Relaxed structures: Fm-3m Co2FeAl(111) on F-43m BAs(111)B

3 cells of Co2FeAl(111) on 4 of BAs(111)B, with [11-2] along [10-1]; the film is strained by −2.2% and −2.2% in the plane and +2.4% along its normal. The learned potential PET-MAD placed the film on the substrate, for up to three pairs of terminations. DFT then relaxed up to 6 Å on each side of the interface, with the rest of the substrate held and the rest of the film rigid, and the same atoms of each slab alone.

The interface (12 Al, 32 As, 32 B, 24 Co and 12 Fe atoms), relaxed in r2SCAN+rVV10:
112
Lattice="6.7606 0 0 -3.3803 5.8548 0 0 0 48" pbc="T T F"
B 1.694 1.057 6.928
B 0.07 3.866 6.927
B 3.316 3.871 6.929
As -0.113 1.885 7.07
As 3.495 1.893 7.068
As -1.687 4.883 7.13
As 1.692 5.016 7.069
B -0.004 1.949 9.218
B 3.39 1.949 9.219
B 1.693 4.89 9.217
B -1.687 4.881 9.275
As -0.001 0.005 9.924
As 3.387 0.005 9.924
As -1.688 2.926 9.924
As 1.693 2.931 9.91
B 0 0 11.981
B 3.38 0 11.981
B -1.69 2.927 11.981
B 1.69 2.927 11.981
As 1.69 0.976 12.671
As 5.07 0.976 12.671
As 0 3.903 12.671
As 3.38 3.903 12.671
B 1.69 0.976 14.741
B 5.07 0.976 14.741
B 0 3.903 14.741
B 3.38 3.903 14.741
As 0 1.952 15.431
As 3.38 1.952 15.431
As -1.69 4.879 15.431
As 1.69 4.879 15.431
B 0 1.952 17.501
B 3.38 1.952 17.501
B -1.69 4.879 17.501
B 1.69 4.879 17.501
As 0 0 18.191
As 3.38 0 18.191
As -1.69 2.927 18.191
As 1.69 2.927 18.191
B 0 0 20.261
B 3.38 0 20.261
B -1.69 2.927 20.261
B 1.69 2.927 20.261
As 1.69 0.976 20.951
As 5.07 0.976 20.951
As 0 3.903 20.951
As 3.38 3.903 20.951
B 1.687 0.977 23.022
B 5.069 0.975 23.01
B 0.002 3.905 23.022
B 3.379 3.899 23.022
As 3.386 1.944 23.706
As -0.011 1.95 23.704
As -1.691 4.878 23.712
As 1.693 4.888 23.706
B -0.021 1.927 25.776
B 3.41 1.944 25.779
B -1.691 4.878 25.783
B 1.679 4.908 25.778
As 1.689 2.927 26.39
As 3.355 0.01 26.525
As -1.67 2.941 26.525
As 3.382 5.83 26.523
B 1.684 2.922 28.422
Co 0.58 0.999 28.616
Co 3.904 2.927 28.614
Co 0.573 4.841 28.615
Fe 2.819 0.946 29.438
Fe -0.594 2.929 29.438
Fe 2.83 4.893 29.442
Co 5.066 0.97 30.181
Co -1.696 4.874 30.202
Co 1.686 2.924 30.311
Al 0.548 0.96 31.087
Al 3.954 2.919 31.085
Al 0.553 4.889 31.086
Co 2.805 0.981 31.895
Co -0.557 2.922 31.895
Co 2.806 4.863 31.895
Fe 5.065 0.97 32.717
Fe -1.696 4.873 32.72
Fe 1.685 2.922 32.765
Co 0.555 0.966 33.544
Co 3.943 2.922 33.543
Co 0.555 4.878 33.543
Al 2.811 0.971 34.366
Al -0.569 2.922 34.366
Al 2.811 4.874 34.366
Co 5.065 0.971 35.2
Co 1.685 2.922 35.2
Co -1.696 4.874 35.2
Fe 0.558 0.971 36.034
Fe 3.938 2.922 36.034
Fe 0.558 4.874 36.034
Co 2.811 0.971 36.869
Co -0.569 2.922 36.869
Co 2.811 4.874 36.869
Al 5.065 0.971 37.703
Al 1.685 2.922 37.703
Al -1.696 4.874 37.703
Co 0.558 0.971 38.537
Co 3.938 2.922 38.537
Co 0.558 4.874 38.537
Fe 2.811 0.971 39.371
Fe -0.569 2.922 39.371
Fe 2.811 4.874 39.371
Co 5.065 0.971 40.206
Co 1.685 2.922 40.206
Co -1.696 4.874 40.206
Al 0.558 0.971 41.04
Al 3.938 2.922 41.04
Al 0.558 4.874 41.04

The strained slab of Fm-3m Co2FeAl(111) alone (12 Al, 24 Co and 12 Fe atoms), relaxed in r2SCAN+rVV10:
48
Lattice="6.7606 0 0 -3.3803 5.8548 0 0 0 25.6" pbc="T T F"
Co 0.554 0.968 6.657
Co 3.935 2.92 6.657
Co 0.554 4.872 6.657
Fe 2.808 0.968 7.517
Fe -0.572 2.92 7.517
Fe 2.808 4.872 7.517
Co 5.061 0.968 8.176
Co 1.681 2.92 8.176
Co -1.699 4.871 8.176
Al 0.554 0.968 9.087
Al 3.935 2.92 9.087
Al 0.554 4.872 9.087
Co 2.808 0.968 9.913
Co -0.573 2.919 9.913
Co 2.808 4.871 9.913
Fe 5.061 0.968 10.741
Fe 1.681 2.919 10.741
Fe -1.699 4.871 10.741
Co 0.554 0.968 11.55
Co 3.934 2.919 11.55
Co 0.554 4.871 11.55
Al 2.808 0.968 12.383
Al -0.572 2.92 12.383
Al 2.808 4.871 12.383
Co 5.061 0.968 13.217
Co 1.681 2.92 13.217
Co -1.699 4.871 13.217
Fe 0.554 0.968 14.051
Fe 3.935 2.92 14.051
Fe 0.554 4.871 14.051
Co 2.808 0.968 14.886
Co -0.572 2.92 14.886
Co 2.808 4.871 14.886
Al 5.061 0.968 15.72
Al 1.681 2.92 15.72
Al -1.699 4.871 15.72
Co 0.554 0.968 16.554
Co 3.935 2.92 16.554
Co 0.554 4.871 16.554
Fe 2.808 0.968 17.388
Fe -0.572 2.92 17.388
Fe 2.808 4.871 17.388
Co 5.061 0.968 18.223
Co 1.681 2.92 18.223
Co -1.699 4.871 18.223
Al 0.554 0.968 19.057
Al 3.935 2.92 19.057
Al 0.554 4.871 19.057

The interface (12 Al, 32 As, 32 B, 24 Co and 12 Fe atoms), relaxed in r2SCAN+rVV10:
112
Lattice="6.7606 0 0 -3.3803 5.8548 0 0 0 48" pbc="T T F"
B 1.694 1.057 6.928
B 0.07 3.866 6.927
B 3.316 3.871 6.929
As -0.113 1.885 7.07
As 3.495 1.893 7.068
As -1.687 4.883 7.13
As 1.692 5.016 7.069
B -0.004 1.949 9.218
B 3.39 1.949 9.219
B 1.693 4.89 9.217
B -1.687 4.881 9.275
As -0.001 0.005 9.924
As 3.387 0.005 9.924
As -1.688 2.926 9.924
As 1.693 2.931 9.91
B 0 0 11.981
B 3.38 0 11.981
B -1.69 2.927 11.981
B 1.69 2.927 11.981
As 1.69 0.976 12.671
As 5.07 0.976 12.671
As 0 3.903 12.671
As 3.38 3.903 12.671
B 1.69 0.976 14.741
B 5.07 0.976 14.741
B 0 3.903 14.741
B 3.38 3.903 14.741
As 0 1.952 15.431
As 3.38 1.952 15.431
As -1.69 4.879 15.431
As 1.69 4.879 15.431
B 0 1.952 17.501
B 3.38 1.952 17.501
B -1.69 4.879 17.501
B 1.69 4.879 17.501
As 0 0 18.191
As 3.38 0 18.191
As -1.69 2.927 18.191
As 1.69 2.927 18.191
B 0 0 20.261
B 3.38 0 20.261
B -1.69 2.927 20.261
B 1.69 2.927 20.261
As 1.69 0.976 20.951
As 5.07 0.976 20.951
As 0 3.903 20.951
As 3.38 3.903 20.951
B 1.682 0.977 23.016
B 5.074 0.982 23.014
B -0.005 3.902 23.039
B 3.385 3.908 23.009
As -0.001 1.942 23.741
As 3.376 1.953 23.681
As -1.7 4.89 23.719
As 1.699 4.889 23.691
B 3.391 1.96 25.734
B 1.676 4.924 25.741
B -0.018 1.942 25.849
B -1.705 4.889 25.792
As 1.711 2.967 26.405
As 3.362 0.022 26.458
As 5.055 2.944 26.487
As 3.363 5.816 26.612
B 1.874 3.27 28.419
Fe 0.738 1.409 28.686
Fe 4.269 3.28 28.741
Fe 0.614 5.402 28.735
Co 2.96 5.226 29.24
Co 2.943 1.508 29.538
Co -0.266 3.37 29.517
Al 5.272 1.391 30.199
Al -1.534 5.32 30.201
Al 1.907 3.432 30.502
Co 0.738 1.408 31.106
Co 4.177 3.382 31.143
Co 0.731 5.374 31.144
Fe 3.003 1.442 31.98
Fe -0.366 3.388 31.977
Fe 3.012 5.344 31.959
Co 5.265 1.439 32.751
Co 1.885 3.4 32.84
Co -1.502 5.346 32.753
Al 0.751 1.437 33.618
Al 4.146 3.394 33.627
Al 0.75 5.355 33.627
Co 3.009 1.444 34.433
Co -0.372 3.395 34.433
Co 3.009 5.347 34.433
Fe 5.262 1.444 35.267
Fe 1.882 3.395 35.267
Fe -1.498 5.347 35.267
Co 0.755 1.444 36.101
Co 4.136 3.395 36.101
Co 0.755 5.347 36.101
Al 3.009 1.444 36.935
Al -0.372 3.395 36.935
Al 3.009 5.347 36.935
Co 5.262 1.444 37.77
Co 1.882 3.395 37.77
Co -1.498 5.347 37.77
Fe 0.755 1.444 38.604
Fe 4.136 3.395 38.604
Fe 0.755 5.347 38.604
Co 3.009 1.444 39.438
Co -0.372 3.395 39.438
Co 3.009 5.347 39.438
Al 5.262 1.444 40.272
Al 1.882 3.395 40.272
Al -1.498 5.347 40.272
Co 0.755 1.444 41.107
Co 4.136 3.395 41.107
Co 0.755 5.347 41.107

The strained slab of Fm-3m Co2FeAl(111) alone (12 Al, 24 Co and 12 Fe atoms), relaxed in r2SCAN+rVV10:
48
Lattice="6.7606 0 0 -3.3803 5.8548 0 0 0 25.6" pbc="T T F"
Fe 0.979 1.883 6.715
Fe 4.359 3.835 6.715
Fe 0.979 5.787 6.715
Co 3.232 1.883 7.445
Co -0.148 3.835 7.445
Co 3.232 5.787 7.445
Al 5.486 1.883 8.238
Al 2.105 3.835 8.238
Al -1.275 5.786 8.238
Co 0.978 1.882 9.076
Co 4.358 3.834 9.076
Co 0.978 5.786 9.076
Fe 3.232 1.883 9.931
Fe -0.149 3.834 9.931
Fe 3.232 5.786 9.931
Co 5.485 1.883 10.729
Co 2.105 3.834 10.729
Co -1.275 5.786 10.729
Al 0.977 1.881 11.57
Al 4.358 3.833 11.57
Al 0.977 5.785 11.57
Co 3.231 1.882 12.383
Co -0.149 3.833 12.383
Co 3.231 5.785 12.383
Fe 5.485 1.882 13.217
Fe 2.104 3.833 13.217
Fe -1.276 5.785 13.217
Co 0.978 1.882 14.051
Co 4.358 3.833 14.051
Co 0.978 5.785 14.051
Al 3.231 1.882 14.886
Al -0.149 3.833 14.886
Al 3.231 5.785 14.886
Co 5.485 1.882 15.72
Co 2.104 3.833 15.72
Co -1.276 5.785 15.72
Fe 0.978 1.882 16.554
Fe 4.358 3.833 16.554
Fe 0.978 5.785 16.554
Co 3.231 1.882 17.388
Co -0.149 3.833 17.388
Co 3.231 5.785 17.388
Al 5.485 1.882 18.223
Al 2.104 3.833 18.223
Al -1.276 5.785 18.223
Co 0.978 1.882 19.057
Co 4.358 3.833 19.057
Co 0.978 5.785 19.057

The interface (12 Al, 32 As, 32 B, 24 Co and 12 Fe atoms), relaxed in r2SCAN+rVV10:
112
Lattice="6.7606 0 0 -3.3803 5.8548 0 0 0 50.4" pbc="T T F"
As -1.663 2.957 7.258
B 3.592 2.073 8.746
B -0.207 2.083 8.758
B -1.673 4.651 8.81
B 1.708 4.896 9.041
As 0.042 0.033 9.27
As 3.377 0.029 9.27
As 1.701 2.927 9.271
As 5.051 2.939 9.904
B 0.003 0.014 11.475
B 3.379 0.015 11.474
B 1.688 2.916 11.492
B 5.073 2.915 11.823
As 1.693 0.97 12.193
As 3.355 3.919 12.246
As 5.07 0.942 12.254
As 0.022 3.932 12.25
B 1.69 0.976 14.308
B 5.07 0.976 14.308
B 0 3.903 14.308
B 3.38 3.903 14.308
As 0 1.952 14.998
As 3.38 1.952 14.998
As -1.69 4.879 14.998
As 1.69 4.879 14.998
B 0 1.952 17.068
B 3.38 1.952 17.068
B -1.69 4.879 17.068
B 1.69 4.879 17.068
As 0 0 17.758
As 3.38 0 17.758
As -1.69 2.927 17.758
As 1.69 2.927 17.758
B 0 0 19.828
B 3.38 0 19.828
B -1.69 2.927 19.828
B 1.69 2.927 19.828
As 1.69 0.976 20.518
As 5.07 0.976 20.518
As 0 3.903 20.518
As 3.38 3.903 20.518
B 1.69 0.976 22.588
B 5.07 0.976 22.588
B 0 3.903 22.588
B 3.38 3.903 22.588
As 0 1.952 23.278
As 3.38 1.952 23.278
As -1.69 4.879 23.278
As 1.69 4.879 23.278
B 3.391 1.946 25.235
B 0.02 1.965 25.389
B -1.712 4.86 25.402
B 1.672 4.91 25.395
As 1.773 2.936 26.016
As -0.006 0.021 26.052
As 3.322 0.058 26.063
As 5.033 2.865 26.082
B 2.48 2.512 27.915
B 3.222 0.897 27.986
B 4.316 2.379 28.02
B -0.027 0.067 28.086
As 1.009 1.635 29.04
As 3.722 4.078 29.016
As 4.899 0.49 29.058
Co 2.373 0.105 30.226
Co -1.304 2.499 30.237
Co 1.931 4.263 30.531
Fe 0.923 2.256 31.348
Fe 4.383 0.4 31.401
Fe 4.289 4.266 31.359
Co 3.18 2.316 32.026
Co -0.189 4.248 32.032
Co -0.169 0.346 32.087
Al 2.097 0.345 32.873
Al -1.314 2.325 32.878
Al 2.055 4.252 32.953
Co 0.942 2.292 33.74
Co -2.431 4.263 33.748
Co 4.325 0.369 33.759
Fe -0.179 0.355 34.577
Fe 3.197 2.309 34.566
Fe -0.182 4.258 34.571
Co 2.074 0.356 35.377
Co -1.308 2.308 35.377
Co 2.071 4.257 35.397
Al 4.327 0.355 36.209
Al 0.947 2.307 36.209
Al -2.434 4.259 36.209
Co -0.18 0.355 37.043
Co 3.2 2.307 37.043
Co -0.18 4.259 37.043
Fe 2.073 0.355 37.877
Fe -1.307 2.307 37.877
Fe 2.073 4.259 37.877
Co 4.327 0.355 38.711
Co 0.947 2.307 38.711
Co -2.434 4.259 38.711
Al -0.18 0.355 39.546
Al 3.2 2.307 39.546
Al -0.18 4.259 39.546
Co 2.073 0.355 40.38
Co -1.307 2.307 40.38
Co 2.073 4.259 40.38
Fe 4.327 0.355 41.214
Fe 0.947 2.307 41.214
Fe -2.434 4.259 41.214
Co -0.18 0.355 42.048
Co 3.2 2.307 42.048
Co -0.18 4.259 42.048
Al 2.073 0.355 42.883
Al -1.307 2.307 42.883
Al 2.073 4.259 42.883
